Relaxed crystal structures

CsIO3 (Pmn21), relaxed in r2SCAN+rVV10:
{"group": "Pmn2_1", "cell": {"a": 6.555, "b": 4.608, "c": 6.527}, "sites": [["Cs", "2a", 0, 0.004, 0], ["I", "2a", 0, 0.5206, 0.4831], ["O", "2a", 0, 0.9116, 0.517], ["O", "4b", 0.2119, 0.4858, 0.3058]]}

CsTaO3 (R3m), relaxed in r2SCAN+rVV10:
{"group": "R3m", "cell": {"a": 5.88, "c": 7.234}, "sites": [["Cs", "3a", 0, 0, 0], ["Ta", "3a", 0, 0, 0.4816], ["O", "9b", 0.1603, 0.8397, 0.35]]}

CsI(IO3) (P-1), relaxed in r2SCAN+rVV10:
{"group": "P-1", "cell": {"a": 4.731, "b": 4.601, "c": 14.575, "alpha": 88.91, "beta": 100.11, "gamma": 90.15}, "sites": [["Cs", "2i", 0.8934, 0.4497, 0.2444], ["I", "2i", 0.2932, 0.977, 0.0974], ["I", "2i", 0.4663, 0.9661, 0.4054], ["O", "2i", 0.9067, 0.9471, 0.0922], ["O", "2i", 0.3357, 0.3657, 0.1013], ["O", "2i", 0.409, 0.894, 0.2214]]}

CsNO2 (Amm2), relaxed in r2SCAN+rVV10:
{"group": "Amm2", "cell": {"a": 5.113, "b": 5.614, "c": 5.561}, "sites": [["Cs", "2a", 0, 0, 0], ["N", "2b", 0.5, 0, 0.3793], ["O", "4c", 0.2919, 0, 0.4991]]}

CsCuO (Imma), relaxed in r2SCAN+rVV10:
{"group": "Imma", "cell": {"a": 5.978, "b": 5.199, "c": 11.455}, "sites": [["Cs", "4e", 0, 0.25, 0.3525], ["Cu", "4a", 0, 0, 0], ["O", "4e", 0, 0.25, 0.1088]]}
